Relaxed structures from a DFT study of an O vacancy holding one H in amorphous In-Ga-Zn oxide (In:Ga:Zn = 5:1:6)

They can include metastable forms and reference structures, such as a clean host or a free molecule. Learned potentials proposed many of the starting structures, and made any amorphous part.

A periodic cell (Ga6HIn30O89Zn36, charge -1), relaxed in HSE06:
162
Lattice="12.7649 0 0 0 12.7649 0 0 0 12.7649" pbc="T T T"
O 3.427 0.952 0.022
O 2.999 4.536 0.167
Zn 3.252 6.625 0.187
Ga 4.947 12.698 0.186
Ga 1.9 12.731 0.311
Zn 10.323 7.813 0.442
Zn 7.234 8.384 0.39
O 8.587 6.925 0.51
O 7.36 10.437 0.509
O 9.43 12.576 0.457
Zn 5.856 4.89 0.643
Zn 9.07 2.439 0.744
Zn 3.576 2.774 0.722
O 5.173 6.707 0.702
O 5.502 3.011 0.829
O 12.754 4.843 0.856
O 9.642 4.364 0.958
O 11.079 2.062 1.137
Ga 11.366 3.861 1.508
O 10.144 9.513 1.537
O 4.055 9.969 1.726
O 2.119 6.638 1.762
In 0.152 7.126 1.834
O 0.573 9.335 1.759
Zn 1.825 4.568 1.855
O 11.786 12.312 1.968
O 8.098 1.554 2.099
Zn 6.195 1.748 2.129
O 2.069 12.28 2.077
O 5.192 12.73 2.08
In 8.921 5.835 2.347
O 10.916 6.686 2.275
O 6.849 8.517 2.329
In 6.008 10.552 2.329
O 2.534 2.776 2.435
O 6.851 5.41 2.404
Ga 5.825 7.004 2.406
Zn 8.813 12.512 2.354
In 2.341 10.251 2.843
In 11.768 10.452 2.767
Zn 8.758 9.215 3.036
In 3.309 0.793 3.165
In 11.639 1.228 3.154
O 11.715 3.403 3.282
O 7.931 11.043 3.256
Zn 2.831 6.816 3.595
O 8.961 4.129 3.845
O 4.778 6.79 3.829
Zn 8.449 2.165 3.926
O 6.45 2.558 3.993
O 2.06 5.059 3.981
O 8.817 7.296 3.97
O 9.746 0.686 4.093
Zn 6.913 4.45 4.087
O 0.25 7.349 4.069
O 10.61 9.596 4.242
O 0.649 10.564 4.154
H 3.161 11.61 4.181
In 10.93 7.45 4.281
O 2.804 8.698 4.319
O 5.513 10.214 4.412
O 0.326 0.998 4.609
In 2.741 3.183 4.642
Ga 10.599 3.984 4.638
Zn 0.995 8.828 5.083
Zn 7.24 11.062 5.125
Zn 0.595 5.404 5.233
O 11.327 5.529 5.212
In 4.776 8.336 5.249
Zn 0.585 12.028 5.421
In 4.234 11.49 5.618
O 5.986 12.542 5.735
In 5.715 1.789 5.794
O 6.989 5.374 5.756
Zn 9.809 0.024 5.928
O 10.674 2.665 5.888
O 1.198 3.497 6.017
Zn 12.6 2.11 6.069
In 8.278 7.092 6.061
O 6.726 8.409 6.137
O 4.353 3.351 6.17
O 10.317 7.925 6.327
O 8.764 11.067 6.342
O 11.578 11.904 6.345
Zn 5.152 5.162 6.359
In 10.648 9.983 6.368
O 4.051 6.699 6.471
O 2.212 11.943 6.613
O 7.511 2.386 6.696
O 0.557 9.178 6.933
O 4.258 9.785 6.901
Zn 11.113 6.261 7.091
Zn 7.757 4.275 7.27
O 0.305 5.792 7.258
O 9.225 5.655 7.431
O 4.278 0.883 7.727
Zn 10.542 2.974 7.746
In 2.342 9.982 7.756
O 9.559 0.278 8.042
Zn 0.477 7.542 8.048
In 6.201 9.212 7.97
O 12.319 2.463 8.086
In 1.07 3.951 8.1
Ga 2.441 0.238 8.185
O 5.945 4.447 8.263
Zn 11.525 12.288 8.319
In 8.071 1.613 8.527
In 4.264 2.894 8.507
In 3.725 6.613 8.479
O 10.708 10.465 8.529
O 2.951 4.655 8.623
O 8.234 9.024 8.567
In 8.607 11.094 8.621
O 2.274 8.068 8.743
O 2.147 1.954 8.802
O 6.44 11.113 8.759
O 9.16 3.333 8.933
Zn 5.401 12.63 8.883
O 5.495 7.618 9.034
O 11.473 7.174 9.075
O 0.451 12.587 9.148
O 2.875 11.435 9.177
Zn 9.852 5.869 9.341
O 6.388 1.422 9.581
In 11.185 9.051 9.926
In 6.29 5.571 9.962
In 0.329 1.732 10.137
O 8.211 6.316 10.226
Zn 8.156 8.245 10.301
O 0.741 3.821 10.366
O 0.433 9.444 10.426
Zn 1.302 11.321 10.366
O 4.392 3.102 10.573
O 4.328 6.03 10.575
Zn 1.789 8.037 10.644
Zn 10.043 3.003 10.725
O 8.377 11.454 10.748
O 11.139 1.458 10.816
In 2.806 4.492 10.857
O 10.563 4.929 10.984
Zn 4.907 7.902 11.008
O 1.551 6.239 11.159
O 6.582 8.697 11.359
O 9.748 8.794 11.378
Zn 6.603 10.709 11.388
In 6.227 2.568 11.487
In 12.502 5.449 11.56
Zn 8.226 0.36 11.74
O 8.473 2.301 11.655
O 6.879 4.593 11.735
O 4.823 11.271 11.83
O 3.248 8.353 11.867
Zn 8.739 5.387 12.009
O 11.442 11.04 11.968
O 0.655 0.845 12.12
O 1.806 11.028 12.257
O 6.442 0.718 12.368
In 0.112 9.701 12.542
In 11.437 0.342 12.646
O 12.19 7.598 12.598
Zn 3.569 10.066 12.627
In 9.413 10.585 12.556

A periodic cell (Ga6HIn30O89Zn36, charge +1), relaxed in r2SCAN:
162
Lattice="12.7649 0 0 0 12.7649 0 0 0 12.7649" pbc="T T T"
O 2.933 4.289 0.132
Zn 7.445 8.139 0.082
O 7.434 10.087 0.058
Zn 2.996 6.449 0.206
O 3.607 0.761 0.253
O 8.696 6.752 0.423
O 9.283 12.551 0.433
Ga 1.898 12.701 0.411
O 5.722 2.958 0.458
Zn 5.98 4.87 0.51
Zn 10.344 7.758 0.497
O 5.029 6.59 0.602
Zn 9.003 2.319 0.873
O 12.752 4.761 0.938
O 9.598 4.25 1.028
O 11.02 1.969 1.139
O 6.297 12.433 1.294
Ga 11.338 3.768 1.532
O 10.132 9.495 1.517
O 0.588 9.226 1.845
O 4.102 10.067 1.818
In 6.173 10.423 1.777
O 11.964 12.238 1.85
Zn 1.93 4.33 1.894
O 2.096 6.392 1.871
In 0.134 6.955 1.938
O 6.865 8.436 2.033
Zn 6.141 2.349 2.222
O 2.12 12.263 2.201
Zn 8.257 12.57 2.211
O 10.845 6.66 2.311
Ga 5.791 6.989 2.28
O 7.97 1.745 2.386
O 6.826 5.423 2.355
In 8.893 5.779 2.382
H 5.2 0.952 2.748
In 3.432 0.943 2.821
O 2.542 2.771 2.83
In 2.299 10.197 2.824
In 11.758 10.441 2.78
Zn 8.726 9.176 2.96
In 11.595 1.132 3.119
O 7.744 10.886 3.205
O 11.617 3.328 3.304
Zn 2.882 6.724 3.638
O 4.813 6.946 3.76
O 5.788 3.253 3.908
O 8.893 4.199 3.947
O 9.767 0.503 4.012
O 8.73 7.451 3.975
O 0.217 7.342 4.093
Zn 8.616 2.112 4.211
O 2.14 5.077 4.208
O 0.71 10.599 4.187
Zn 6.976 4.701 4.34
In 10.863 7.436 4.306
O 2.773 8.7 4.325
O 10.723 9.58 4.319
O 0.25 1.024 4.606
Ga 10.57 3.977 4.686
In 2.81 3.224 4.915
O 3.595 1.073 4.964
Zn 0.937 8.824 5.072
Zn 7.303 10.992 5.129
O 11.377 5.52 5.15
In 5.636 1.764 5.34
Zn 0.616 5.399 5.281
In 4.572 8.26 5.363
Zn 0.56 12.103 5.402
O 5.949 12.353 5.507
O 6.513 9.071 5.752
Zn 9.867 12.665 5.831
O 7.611 2.07 5.895
O 10.555 2.627 5.921
O 7.227 5.736 6.047
Zn 12.469 2.067 6.104
O 1.123 3.408 6.108
In 8.113 7.686 6.09
In 4.056 12.096 6.239
O 8.875 10.944 6.271
O 4.472 3.294 6.409
O 4.016 6.506 6.353
O 10.236 7.884 6.41
O 11.634 11.937 6.419
In 10.906 9.933 6.451
Zn 5.38 5.119 6.596
O 4.082 9.943 6.79
O 1.995 11.953 6.767
O 0.358 9.139 6.92
Zn 11.23 6.285 6.991
O 0.376 5.814 7.271
O 9.964 5.122 7.709
Zn 10.54 3.278 7.792
In 2.158 9.983 7.779
O 9.483 0.243 7.917
In 8.011 1.698 7.865
Zn 8.021 4.913 7.919
In 5.948 9.429 7.874
O 4.147 0.499 8.028
In 1.028 3.915 8.135
Zn 0.428 7.523 8.145
O 12.215 2.444 8.17
O 8.05 8.978 8.153
O 6.095 4.623 8.397
In 3.684 6.587 8.392
Zn 11.439 12.426 8.354
Ga 2.24 0.158 8.458
In 4.28 2.758 8.494
O 5.507 7.576 8.536
In 8.616 11.082 8.472
O 2.962 4.606 8.627
O 10.713 10.472 8.569
O 2.241 8.056 8.712
O 2.127 1.952 8.92
O 6.28 1.862 8.954
O 8.935 3.154 8.956
O 6.408 11.127 8.956
O 11.664 7.24 9.346
O 2.684 11.277 9.316
O 0.371 12.607 9.267
Zn 5.523 0.036 9.38
Zn 10.229 5.917 9.501
O 8.336 6.324 9.497
In 6.309 6.066 9.939
Zn 8.311 8.212 9.913
In 11.268 9.178 10.062
In 0.265 1.791 10.216
O 0.697 3.893 10.385
O 4.264 6.182 10.511
O 0.533 9.4 10.523
Zn 1.16 11.307 10.517
Zn 9.922 2.826 10.621
Zn 1.909 8.009 10.64
O 8.499 11.396 10.612
O 4.343 3.018 10.655
O 11.086 1.347 10.848
In 2.801 4.547 10.78
In 6.461 2.76 11.034
Zn 6.647 10.473 11.005
O 10.568 4.779 11.071
O 6.59 8.19 11.057
O 6.183 0.604 11.227
O 9.654 8.697 11.268
O 1.621 6.254 11.358
O 7.007 4.795 11.549
Zn 8.188 0.293 11.578
Zn 4.83 7.752 11.632
In 12.515 5.439 11.658
O 8.416 2.234 11.762
O 4.926 11.025 11.764
O 11.484 10.907 11.906
Zn 8.884 5.138 12.074
O 3.097 8.356 12.127
O 0.7 0.857 12.189
O 1.789 11.018 12.393
In 9.442 10.543 12.464
In 0.181 9.57 12.628
Ga 5.223 12.636 12.608
In 11.415 0.266 12.662
Zn 3.862 2.647 12.676
O 12.187 7.5 12.674
Zn 3.543 10.117 12.684

A periodic cell (Ga6HIn30O89Zn36, charge +1), relaxed in HSE06:
162
Lattice="12.7649 0 0 0 12.7649 0 0 0 12.7649" pbc="T T T"
O 3.541 0.733 0.066
O 2.916 4.241 0.091
O 7.491 10.155 0.109
Zn 2.974 6.411 0.234
Zn 7.45 8.203 0.157
O 5.691 2.868 0.44
O 8.712 6.801 0.42
Ga 1.893 12.692 0.367
Zn 10.393 7.752 0.468
O 9.329 12.536 0.457
Zn 5.952 4.782 0.576
O 4.985 6.544 0.626
Zn 8.982 2.365 0.847
O 0.002 4.668 0.943
O 9.607 4.271 0.956
O 11.01 1.971 1.176
O 6.224 12.586 1.209
O 10.189 9.494 1.505
Ga 11.303 3.769 1.551
Zn 1.864 4.244 1.78
O 0.621 9.246 1.833
O 4.119 10.182 1.814
In 6.188 10.58 1.751
O 2.07 6.285 1.91
In 0.161 6.987 1.949
O 11.886 12.25 1.896
O 6.778 8.524 2.028
Zn 6.121 1.874 2.062
O 2.046 12.303 2.167
O 8.023 1.674 2.342
O 6.821 5.459 2.302
In 8.905 5.758 2.307
O 10.894 6.595 2.291
Ga 5.775 7.024 2.257
Zn 8.613 12.563 2.362
H 4.92 0.719 2.76
Zn 8.708 9.206 2.839
In 2.321 10.24 2.809
In 11.801 10.439 2.786
In 3.207 0.999 2.985
O 2.467 2.876 2.955
In 11.61 1.158 3.14
O 7.77 10.923 3.183
O 11.621 3.348 3.319
Zn 2.893 6.741 3.627
O 5.855 3.009 3.736
O 4.815 6.994 3.745
O 8.756 7.45 3.777
O 8.906 4.184 3.876
O 9.771 0.52 4.006
Zn 6.885 4.578 4.135
O 0.204 7.377 4.076
Zn 8.55 2.15 4.16
In 10.868 7.444 4.246
O 0.738 10.623 4.158
O 2.798 8.747 4.302
O 10.749 9.576 4.306
O 2.236 5.234 4.516
O 0.242 1.003 4.623
Ga 10.556 4.011 4.675
In 2.845 3.342 5.017
O 3.537 1.139 5.07
Zn 0.953 8.854 5.051
Zn 7.271 10.988 5.111
O 11.331 5.564 5.182
In 5.621 1.724 5.302
Zn 0.577 5.431 5.358
In 4.569 8.279 5.362
Zn 0.525 12.07 5.43
O 5.861 12.31 5.394
O 7.131 5.674 5.746
In 8.031 7.509 5.764
O 6.554 9.012 5.765
Zn 9.815 12.701 5.848
O 7.606 1.929 5.872
O 10.566 2.678 5.925
Zn 12.477 2.098 6.093
O 1.124 3.413 6.148
O 10.063 7.888 6.296
O 8.809 10.984 6.282
In 4.042 12.081 6.251
O 4.56 3.314 6.423
O 4.153 6.569 6.436
In 10.732 9.937 6.417
O 11.574 11.903 6.377
Zn 5.483 5.133 6.625
O 4.141 9.933 6.806
O 2 11.921 6.763
O 0.452 9.136 6.905
Zn 11.139 6.388 7.018
O 0.287 5.792 7.332
Zn 10.569 3.322 7.784
O 9.955 5.172 7.811
In 2.221 9.946 7.781
O 9.457 0.26 7.926
In 7.997 1.712 7.852
In 6.056 9.398 7.884
O 4.136 0.481 8.018
Zn 0.489 7.531 8.093
O 12.221 2.464 8.189
In 1.021 3.931 8.158
Zn 8.136 4.841 8.266
Zn 11.445 12.409 8.304
Ga 2.218 0.126 8.444
O 6.254 4.782 8.428
In 3.748 6.6 8.43
O 8.1 9.061 8.371
In 4.208 2.692 8.469
O 10.705 10.505 8.529
In 8.606 11.125 8.529
O 2.979 4.609 8.603
O 5.529 7.636 8.681
O 2.276 8.031 8.744
O 2.122 1.922 8.888
O 6.263 1.92 8.913
O 6.415 11.164 8.902
O 8.98 3.107 8.965
O 11.57 7.401 9.101
O 0.361 12.604 9.25
Zn 5.544 0.054 9.331
O 2.662 11.261 9.309
Zn 10.368 5.981 9.573
O 8.457 6.267 9.937
In 6.328 6.131 10.034
Zn 8.356 8.212 10.044
In 11.279 9.242 10.011
In 0.257 1.773 10.206
O 0.747 3.851 10.389
O 4.263 6.179 10.532
O 0.519 9.37 10.53
Zn 1.136 11.283 10.504
O 4.335 3.014 10.599
Zn 9.927 2.823 10.669
Zn 1.909 7.984 10.662
O 8.491 11.399 10.654
In 2.833 4.546 10.751
O 11.104 1.367 10.883
In 6.431 2.747 11.039
Zn 6.674 10.464 11.017
O 10.65 4.776 11.083
O 6.161 0.59 11.165
O 6.587 8.206 11.157
O 9.77 8.728 11.32
O 1.62 6.215 11.358
O 6.929 4.762 11.588
Zn 8.136 0.272 11.671
O 8.387 2.217 11.746
In 12.58 5.321 11.72
Zn 4.814 7.734 11.698
O 4.953 10.962 11.775
Zn 8.839 5.282 11.927
O 11.531 10.943 11.91
O 0.678 0.859 12.184
O 3.069 8.332 12.175
O 1.781 11.002 12.379
In 9.497 10.562 12.466
Ga 5.147 12.63 12.512
Zn 3.851 2.607 12.613
In 0.176 9.561 12.622
In 11.424 0.29 12.685
O 12.251 7.476 12.7
Zn 3.53 10.105 12.69

A periodic cell (Ga6HIn30O89Zn36, charge +1), relaxed in r2SCAN:
162
Lattice="12.7649 0 0 0 12.7649 0 0 0 12.7649" pbc="T T T"
Ga 5.036 0.066 0.111
Zn 3.501 10.036 0.119
O 3.425 0.949 0.245
O 2.915 4.535 0.21
Zn 3.011 6.595 0.232
Zn 7.395 8.351 0.204
O 7.517 10.337 0.305
Ga 1.837 12.723 0.346
O 8.612 6.889 0.482
Zn 10.344 7.798 0.46
O 9.356 12.589 0.544
Zn 3.649 2.864 0.637
Zn 5.931 4.915 0.596
O 5.055 6.681 0.638
O 5.593 2.991 0.696
Zn 9.027 2.428 0.889
O 0.003 4.837 0.94
O 9.599 4.356 0.994
O 11.041 2.073 1.183
Ga 11.334 3.88 1.551
O 10.153 9.507 1.574
O 0.618 9.339 1.846
In 6.062 10.597 1.83
O 2.087 6.618 1.879
In 0.119 7.118 1.912
O 5.385 0.096 2.006
Zn 1.831 4.519 1.966
O 4.081 9.907 1.982
O 11.76 12.32 2.025
O 6.786 8.56 2.13
O 2.006 12.214 2.113
Zn 6.238 2.029 2.217
O 8.086 1.61 2.32
O 10.854 6.69 2.289
Ga 5.742 7.082 2.336
O 6.764 5.47 2.405
In 8.865 5.821 2.361
O 2.805 2.767 2.543
Zn 8.766 12.543 2.48
In 3.43 0.766 2.748
In 11.762 10.443 2.82
Zn 8.663 9.177 2.877
In 2.363 10.278 3.074
In 11.537 1.248 3.219
O 7.744 10.963 3.199
O 11.637 3.418 3.331
Zn 2.814 6.764 3.683
O 4.777 6.922 3.829
O 8.859 4.178 3.925
O 8.71 7.425 3.916
O 6.252 2.767 4.022
O 2.038 4.993 3.987
O 0.195 7.33 4.12
O 9.665 0.623 4.177
Zn 6.874 4.609 4.194
H 6.206 12.517 4.167
Zn 8.317 2.173 4.281
In 10.845 7.452 4.299
O 0.62 10.572 4.26
O 10.675 9.587 4.365
O 2.699 8.622 4.467
O 0.255 1.079 4.656
O 3.684 1.218 4.731
Ga 10.514 3.984 4.695
In 2.759 3.173 4.782
Zn 7.453 10.769 5.148
O 6.207 12.433 5.136
Zn 0.554 5.385 5.217
O 11.3 5.539 5.171
Zn 0.87 8.802 5.166
In 4.562 8.287 5.413
Zn 0.449 12.108 5.412
In 3.864 11.808 5.536
In 5.555 1.744 5.758
O 6.608 8.979 5.819
O 7.109 5.596 5.898
O 10.575 2.677 5.969
O 1.136 3.489 6.043
In 8.1 7.476 5.991
Zn 9.806 12.733 5.99
Zn 12.481 2.142 6.152
O 4.359 3.414 6.334
O 7.535 2.353 6.393
O 3.932 6.562 6.412
O 10.156 7.848 6.412
O 8.865 10.955 6.399
Zn 5.262 5.182 6.528
In 10.846 9.917 6.495
O 11.569 11.95 6.464
O 1.926 11.882 6.697
O 4.211 9.799 6.935
Zn 11.149 6.225 7.038
O 0.35 9.168 7.003
O 4.328 0.383 7.228
O 0.327 5.811 7.238
Zn 7.89 4.296 7.32
O 9.686 5.148 7.649
Zn 10.487 3.279 7.837
In 2.261 10.021 7.772
O 9.48 0.21 8.042
In 6.073 9.293 7.998
Ga 2.365 0.251 8.134
In 1.125 3.964 8.106
Zn 0.467 7.509 8.111
O 12.259 2.561 8.185
In 7.913 1.516 8.289
O 6.098 4.404 8.275
O 8.141 8.995 8.402
Zn 11.525 12.339 8.412
In 4.371 2.941 8.535
In 3.761 6.676 8.473
O 5.775 7.321 8.462
O 2.379 2 8.618
O 10.763 10.459 8.633
In 8.656 11.047 8.641
O 2.987 4.721 8.678
O 2.275 8.113 8.731
Zn 5.186 12.498 8.819
O 8.946 3.103 9.021
O 6.034 1.531 9.122
O 6.349 11.05 9.102
O 2.972 11.534 9.19
O 0.51 12.692 9.196
O 11.618 7.169 9.263
Zn 10.099 5.858 9.441
In 6.428 5.751 9.843
In 11.308 9.075 10.052
In 0.228 1.804 10.2
O 8.398 6.344 10.18
Zn 8.242 8.255 10.173
O 0.814 3.829 10.402
Zn 1.381 11.385 10.387
O 4.419 6.173 10.502
O 0.561 9.513 10.468
O 4.376 3.12 10.648
Zn 1.877 8.069 10.649
Zn 9.929 2.901 10.718
O 8.498 11.474 10.726
O 11.062 1.372 10.859
In 2.87 4.566 10.857
O 10.62 4.801 11.056
O 6.56 8.611 11.188
Zn 6.61 10.694 11.202
In 6.298 2.66 11.345
O 1.623 6.287 11.273
O 9.744 8.789 11.374
In 12.549 5.439 11.619
Zn 4.953 7.706 11.588
Zn 8.251 0.352 11.737
O 6.3 0.61 11.749
O 6.905 4.703 11.66
O 8.409 2.295 11.802
Zn 8.81 5.347 11.984
O 3.186 8.38 12.03
O 11.541 11.039 12.018
O 0.641 0.906 12.177
O 1.894 11.067 12.268
O 5.048 11.066 12.415
In 9.521 10.611 12.532
O 12.213 7.605 12.63
In 0.231 9.689 12.61
In 11.412 0.354 12.731

A periodic cell (Ga6HIn30O89Zn36, charge +1), relaxed in HSE06:
162
Lattice="12.7649 0 0 0 12.7649 0 0 0 12.7649" pbc="T T T"
In 11.407 0.363 0.003
Ga 5.016 0.072 0.105
Zn 3.488 10.036 0.116
O 3.412 0.956 0.211
O 2.903 4.53 0.193
Zn 3.003 6.582 0.237
Zn 7.406 8.352 0.215
O 7.532 10.338 0.313
Ga 1.839 12.721 0.328
O 8.641 6.901 0.483
Zn 10.37 7.812 0.455
O 9.347 12.59 0.538
Zn 5.935 4.932 0.612
Zn 3.639 2.866 0.653
O 5.58 3.013 0.719
O 5.043 6.684 0.66
Zn 9.029 2.428 0.895
O 0.003 4.78 0.941
O 9.608 4.357 1.002
O 11.027 2.064 1.223
Ga 11.327 3.868 1.577
O 10.163 9.518 1.561
O 0.617 9.361 1.835
In 6.056 10.598 1.809
O 2.063 6.59 1.877
In 0.129 7.173 1.919
O 5.349 0.117 1.997
Zn 1.814 4.512 1.973
O 4.082 9.932 1.976
O 6.772 8.569 2.121
O 2.009 12.229 2.095
O 11.702 12.326 2.068
Zn 6.227 2.017 2.225
O 8.076 1.611 2.317
In 8.886 5.829 2.347
O 10.879 6.679 2.291
Ga 5.744 7.09 2.345
O 6.787 5.496 2.406
O 2.802 2.774 2.543
Zn 8.769 12.549 2.478
In 3.404 0.779 2.753
Zn 8.66 9.195 2.834
In 11.782 10.445 2.816
In 2.416 10.331 3.123
O 7.722 10.965 3.185
In 11.512 1.249 3.255
O 11.632 3.416 3.352
Zn 2.816 6.771 3.667
O 4.782 6.931 3.835
O 8.877 4.196 3.923
O 8.727 7.436 3.869
O 6.253 2.774 4.025
O 2.055 4.996 4.009
O 0.196 7.342 4.111
H 6.19 12.532 4.144
O 9.643 0.636 4.193
Zn 6.893 4.607 4.177
O 0.636 10.583 4.238
Zn 8.312 2.186 4.271
In 10.856 7.45 4.285
O 10.711 9.575 4.356
O 2.712 8.623 4.459
O 0.221 1.058 4.672
O 3.692 1.261 4.714
Ga 10.523 4.007 4.71
In 2.79 3.198 4.795
Zn 0.871 8.82 5.143
Zn 7.416 10.78 5.135
O 6.201 12.451 5.108
Zn 0.567 5.38 5.242
O 11.308 5.561 5.186
In 4.547 8.274 5.427
Zn 0.431 12.087 5.425
In 3.821 11.831 5.495
In 5.56 1.742 5.751
O 6.603 8.956 5.813
O 7.117 5.6 5.885
In 8.085 7.465 5.899
O 10.594 2.697 5.972
Zn 9.779 12.724 6
Zn 12.495 2.161 6.149
O 1.172 3.474 6.053
O 4.386 3.41 6.345
O 7.529 2.359 6.389
O 3.961 6.563 6.449
O 10.106 7.853 6.371
O 8.83 10.947 6.388
In 10.764 9.912 6.471
O 11.536 11.912 6.451
Zn 5.282 5.181 6.554
O 1.913 11.878 6.704
O 4.227 9.758 6.948
O 0.417 9.16 6.998
Zn 11.145 6.261 7.058
O 4.325 0.338 7.182
O 0.347 5.782 7.248
Zn 7.911 4.31 7.32
O 9.708 5.134 7.658
Zn 10.512 3.28 7.84
In 2.289 10.005 7.756
O 9.428 0.194 8.041
In 6.09 9.273 7.992
Ga 2.384 0.237 8.126
In 1.157 3.939 8.11
Zn 0.517 7.495 8.074
O 12.286 2.569 8.203
In 7.906 1.536 8.273
O 6.127 4.415 8.287
O 8.14 9.023 8.437
Zn 11.552 12.281 8.386
In 4.396 2.942 8.539
In 3.769 6.677 8.499
O 5.767 7.332 8.516
O 2.433 1.984 8.594
O 10.745 10.442 8.61
O 3.001 4.716 8.687
In 8.641 11.052 8.657
O 2.295 8.109 8.759
Zn 5.208 12.484 8.764
O 8.965 3.084 9.015
O 6.023 1.51 9.057
O 11.566 7.195 9.119
O 6.338 11.028 9.093
O 2.942 11.506 9.176
O 0.498 12.701 9.207
Zn 10.095 5.847 9.45
In 6.428 5.746 9.858
In 11.3 9.042 9.996
In 0.201 1.788 10.219
O 8.394 6.341 10.187
Zn 8.236 8.252 10.19
O 0.847 3.779 10.418
Zn 1.362 11.366 10.376
O 4.425 6.16 10.517
O 0.519 9.497 10.481
O 4.417 3.142 10.636
Zn 9.911 2.9 10.727
Zn 1.85 8.056 10.668
O 8.478 11.476 10.731
O 11.059 1.396 10.911
In 2.888 4.556 10.854
O 10.647 4.808 11.059
O 1.599 6.256 11.246
O 6.558 8.599 11.216
Zn 6.606 10.676 11.204
In 6.292 2.683 11.402
O 9.774 8.807 11.354
Zn 4.942 7.699 11.6
O 6.908 4.717 11.676
In 12.587 5.34 11.654
Zn 8.223 0.352 11.756
O 6.277 0.638 11.754
O 8.39 2.304 11.812
Zn 8.819 5.359 11.988
O 3.173 8.368 12.039
O 11.54 11.074 12.061
O 0.624 0.903 12.194
O 1.881 11.063 12.258
O 5.053 11.07 12.427
In 9.527 10.622 12.517
O 12.237 7.615 12.649
In 0.202 9.702 12.61

A periodic cell (Ga6HIn30O89Zn36, charge +1), relaxed in r2SCAN:
162
Lattice="12.7649 0 0 0 12.7649 0 0 0 12.7649" pbc="T T T"
Zn 3.504 10.027 0.049
Ga 5.031 0.056 0.099
O 3.42 0.924 0.229
O 2.91 4.473 0.231
Zn 3.017 6.571 0.206
Zn 7.381 8.374 0.227
O 7.517 10.359 0.341
Ga 1.849 12.679 0.333
O 8.593 6.9 0.488
Zn 10.331 7.791 0.468
Zn 3.678 2.815 0.648
Zn 5.931 4.88 0.569
O 5.051 6.649 0.612
O 9.379 12.58 0.561
O 5.616 2.957 0.685
Zn 9.028 2.438 0.893
O 9.596 4.367 0.995
O 0.012 4.836 0.964
O 11.045 2.085 1.189
Ga 11.324 3.898 1.561
O 10.144 9.504 1.58
O 0.596 9.305 1.826
O 2.099 6.619 1.86
In 0.118 7.069 1.902
O 4.077 9.849 1.919
In 6.044 10.607 1.861
O 5.372 0.064 1.993
Zn 1.852 4.497 1.962
O 11.803 12.333 2.033
O 6.757 8.557 2.148
O 2.055 12.146 2.097
Zn 6.237 1.974 2.209
O 8.098 1.62 2.327
O 10.851 6.671 2.287
Ga 5.726 7.06 2.308
O 6.755 5.449 2.376
In 8.847 5.824 2.361
Zn 8.734 12.542 2.478
O 2.889 2.705 2.605
In 3.45 0.697 2.8
In 11.77 10.45 2.798
Zn 8.64 9.204 2.896
In 2.341 10.166 2.972
In 11.508 1.271 3.206
O 7.721 10.981 3.242
O 11.616 3.444 3.338
Zn 2.8 6.722 3.672
O 4.77 6.836 3.804
O 8.832 4.193 3.929
O 8.719 7.437 3.895
O 6.223 2.703 4.022
O 2.014 4.948 3.958
Zn 6.818 4.566 4.147
O 0.208 7.316 4.105
O 9.656 0.621 4.178
O 0.682 10.566 4.239
Zn 8.314 2.18 4.288
In 10.854 7.45 4.284
O 10.717 9.587 4.348
O 2.73 8.587 4.44
O 0.222 1.108 4.635
Ga 10.491 4.011 4.696
O 3.635 1.051 4.841
In 2.785 3.137 4.778
Zn 0.892 8.785 5.132
Zn 0.553 5.341 5.219
O 11.302 5.55 5.19
Zn 7.396 10.997 5.186
In 4.3 11.46 5.237
Zn 0.408 12.111 5.331
In 4.596 8.195 5.39
In 5.576 1.659 5.77
O 7.036 5.618 5.822
O 6.591 8.957 5.824
O 6.111 12.353 5.828
H 2.528 0.28 5.922
O 10.559 2.693 5.957
In 8.091 7.467 5.951
Zn 9.842 12.741 5.979
O 1.182 3.453 6.065
Zn 12.474 2.155 6.158
O 4.372 3.367 6.263
O 7.568 2.411 6.376
O 3.902 6.53 6.417
O 10.145 7.873 6.377
O 8.87 10.975 6.391
O 11.598 11.915 6.436
Zn 5.213 5.13 6.474
In 10.784 9.93 6.465
O 2.04 12.41 6.514
O 4.213 9.794 6.877
O 0.475 9.193 6.986
Zn 11.145 6.277 7.061
Zn 7.838 4.334 7.199
O 0.343 5.8 7.216
O 9.592 5.228 7.554
O 4.218 0.859 7.74
In 2.317 9.93 7.748
Zn 10.509 3.396 7.791
O 9.553 0.209 8.031
In 6.092 9.307 7.973
In 1.106 3.963 8.132
Zn 0.507 7.492 8.086
O 12.225 2.608 8.165
O 6.068 4.407 8.224
Ga 2.377 0.328 8.276
In 8.095 1.625 8.26
O 8.145 9.017 8.416
Zn 11.495 12.339 8.398
In 4.374 2.876 8.548
In 3.786 6.609 8.487
O 5.755 7.353 8.499
O 10.752 10.435 8.599
In 8.65 11.068 8.634
O 3.006 4.654 8.671
O 2.303 8.046 8.741
Zn 5.466 12.666 8.772
O 2.129 2.021 8.922
O 9.07 3.207 9.067
O 11.56 7.142 9.114
O 6.354 11.074 9.082
O 2.774 11.424 9.086
O 6.324 1.627 9.249
O 0.432 12.649 9.195
Zn 10.032 5.783 9.407
In 6.435 5.707 9.82
In 11.254 9.007 9.984
In 0.274 1.805 10.196
O 8.377 6.356 10.177
Zn 8.213 8.263 10.183
O 0.764 3.886 10.433
Zn 1.229 11.315 10.356
O 4.433 6.109 10.51
O 0.498 9.422 10.452
O 4.397 3.077 10.644
Zn 1.881 8.038 10.647
O 8.504 11.467 10.726
Zn 9.997 2.92 10.764
O 11.106 1.386 10.879
In 2.862 4.501 10.865
O 10.613 4.85 11.069
O 6.558 8.637 11.211
Zn 6.615 10.716 11.215
In 6.353 2.625 11.311
O 1.658 6.267 11.316
O 9.746 8.78 11.374
O 6.922 4.677 11.644
In 12.557 5.434 11.641
Zn 4.973 7.673 11.554
Zn 8.284 0.35 11.745
O 6.337 0.583 11.787
O 8.457 2.286 11.809
Zn 8.803 5.361 11.985
O 3.212 8.363 11.988
O 11.548 11.044 12.034
O 0.661 0.904 12.202
O 1.857 11.028 12.227
O 5.037 11.066 12.38
In 9.526 10.608 12.532
O 12.196 7.566 12.627
In 0.196 9.643 12.585
In 11.435 0.359 12.739
